Relaxed crystal structures

Ba2SrAs2 (P21/c), relaxed in r2SCAN+rVV10:
{"group": "P2_1/c", "cell": {"a": 11.474, "b": 8.244, "c": 8.606, "beta": 92.33}, "sites": [["Ba", "4e", 0.1033, 0.1626, 0.3684], ["Ba", "4e", 0.2816, 0.7024, 0.5058], ["Sr", "4e", 0.3947, 0.1379, 0.6474], ["As", "4e", 0.1521, 0.5175, 0.2166], ["As", "4e", 0.3694, 0.0293, 0.2944]]}

Ba2SrAs2 (P21/c), relaxed in r2SCANh:
{"group": "P2_1/c", "cell": {"a": 11.624, "b": 8.246, "c": 8.658, "beta": 93.13}, "sites": [["Ba", "4e", 0.1046, 0.1541, 0.3576], ["Ba", "4e", 0.2792, 0.7031, 0.5021], ["Sr", "4e", 0.3951, 0.1409, 0.6443], ["As", "4e", 0.1536, 0.5125, 0.2109], ["As", "4e", 0.3697, 0.0249, 0.2929]]}

KBa15Sr7GdAs16 (P1), relaxed in r2SCANh:
{"group": "P1", "cell": {"a": 11.739, "b": 11.878, "c": 11.763, "alpha": 87.04, "beta": 92.22, "gamma": 92.2}, "sites": [["Gd", "1a", 0.2702, 0.1205, 0.3851], ["K", "1a", 0.4063, 0.4047, 0.2525], ["Sr", "1a", 0.3931, 0.8931, 0.7393], ["Sr", "1a", 0.3967, 0.7855, 0.3903], ["Sr", "1a", 0.3904, 0.2343, 0.8972], ["Sr", "1a", 0.602, 0.605, 0.7461], ["Sr", "1a", 0.6027, 0.1105, 0.2534], ["Sr", "1a", 0.6083, 0.2476, 0.6008], ["Sr", "1a", 0.5971, 0.7518, 0.1093], ["Ba", "1a", 0.1044, 0.2515, 0.1003], ["Ba", "1a", 0.1038, 0.7548, 0.6016], ["Ba", "1a", 0.1103, 0.5942, 0.2773], ["Ba", "1a", 0.1062, 0.1038, 0.7177], ["Ba", "1a", 0.894, 0.7595, 0.8973], ["Ba", "1a", 0.8981, 0.2237, 0.3988], ["Ba", "1a", 0.8959, 0.3932, 0.7511], ["Ba", "1a", 0.8951, 0.9009, 0.2454], ["Ba", "1a", 0.276, 0.6042, 0.8997], ["Ba", "1a", 0.2935, 0.3987, 0.5997], ["Ba", "1a", 0.2461, 0.9025, 0.1008], ["Ba", "1a", 0.7322, 0.3995, 0.1021], ["Ba", "1a", 0.7232, 0.8954, 0.6021], ["Ba", "1a", 0.7282, 0.6005, 0.3999], ["Ba", "1a", 0.7172, 0.098, 0.8973], ["As", "1a", 0.1617, 0.3532, 0.843], ["As", "1a", 0.1506, 0.9069, 0.3664], ["As", "1a", 0.1513, 0.3289, 0.3706], ["As", "1a", 0.1528, 0.8597, 0.8465], ["As", "1a", 0.861, 0.6434, 0.151], ["As", "1a", 0.8419, 0.135, 0.6571], ["As", "1a", 0.8489, 0.6472, 0.6456], ["As", "1a", 0.8467, 0.1495, 0.1311], ["As", "1a", 0.361, 0.1449, 0.153], ["As", "1a", 0.3684, 0.6612, 0.6238], ["As", "1a", 0.3523, 0.6594, 0.1615], ["As", "1a", 0.3718, 0.1284, 0.6164], ["As", "1a", 0.6226, 0.8393, 0.8635], ["As", "1a", 0.6553, 0.3438, 0.3642], ["As", "1a", 0.6164, 0.3604, 0.8423], ["As", "1a", 0.6421, 0.8671, 0.3421]]}

Ba15Sr8EuAs16 (P1), relaxed in r2SCANh:
{"group": "P1", "cell": {"a": 11.674, "b": 11.898, "c": 11.864, "alpha": 87.28, "beta": 92.31, "gamma": 92.29}, "sites": [["Eu", "1a", 0.2709, 0.1071, 0.3941], ["Sr", "1a", 0.3966, 0.3922, 0.2545], ["Sr", "1a", 0.3947, 0.8923, 0.7469], ["Sr", "1a", 0.3977, 0.7612, 0.3937], ["Sr", "1a", 0.3923, 0.2424, 0.8917], ["Sr", "1a", 0.6042, 0.6063, 0.7477], ["Sr", "1a", 0.6033, 0.1072, 0.2531], ["Sr", "1a", 0.603, 0.2474, 0.6042], ["Sr", "1a", 0.6057, 0.7466, 0.1085], ["Ba", "1a", 0.104, 0.2497, 0.1013], ["Ba", "1a", 0.1059, 0.7566, 0.6021], ["Ba", "1a", 0.1076, 0.6021, 0.2623], ["Ba", "1a", 0.104, 0.1013, 0.7415], ["Ba", "1a", 0.8963, 0.7504, 0.8988], ["Ba", "1a", 0.8961, 0.245, 0.398], ["Ba", "1a", 0.8942, 0.3967, 0.7497], ["Ba", "1a", 0.8975, 0.9002, 0.2453], ["Ba", "1a", 0.2786, 0.6006, 0.9001], ["Ba", "1a", 0.2816, 0.3975, 0.6013], ["Ba", "1a", 0.2788, 0.9, 0.1029], ["Ba", "1a", 0.7213, 0.3977, 0.1005], ["Ba", "1a", 0.7218, 0.897, 0.6012], ["Ba", "1a", 0.7244, 0.6015, 0.3985], ["Ba", "1a", 0.7202, 0.1001, 0.8979], ["As", "1a", 0.1553, 0.3566, 0.8476], ["As", "1a", 0.1565, 0.8737, 0.3517], ["As", "1a", 0.1553, 0.3434, 0.3616], ["As", "1a", 0.1551, 0.8526, 0.8596], ["As", "1a", 0.8514, 0.6387, 0.1506], ["As", "1a", 0.8433, 0.1388, 0.6506], ["As", "1a", 0.8487, 0.6497, 0.6416], ["As", "1a", 0.8441, 0.1512, 0.1382], ["As", "1a", 0.3683, 0.1572, 0.1408], ["As", "1a", 0.3692, 0.6579, 0.6321], ["As", "1a", 0.3684, 0.6357, 0.1615], ["As", "1a", 0.367, 0.131, 0.6421], ["As", "1a", 0.6278, 0.841, 0.866], ["As", "1a", 0.6342, 0.3446, 0.3646], ["As", "1a", 0.6238, 0.3632, 0.8407], ["As", "1a", 0.6359, 0.8646, 0.3416]]}
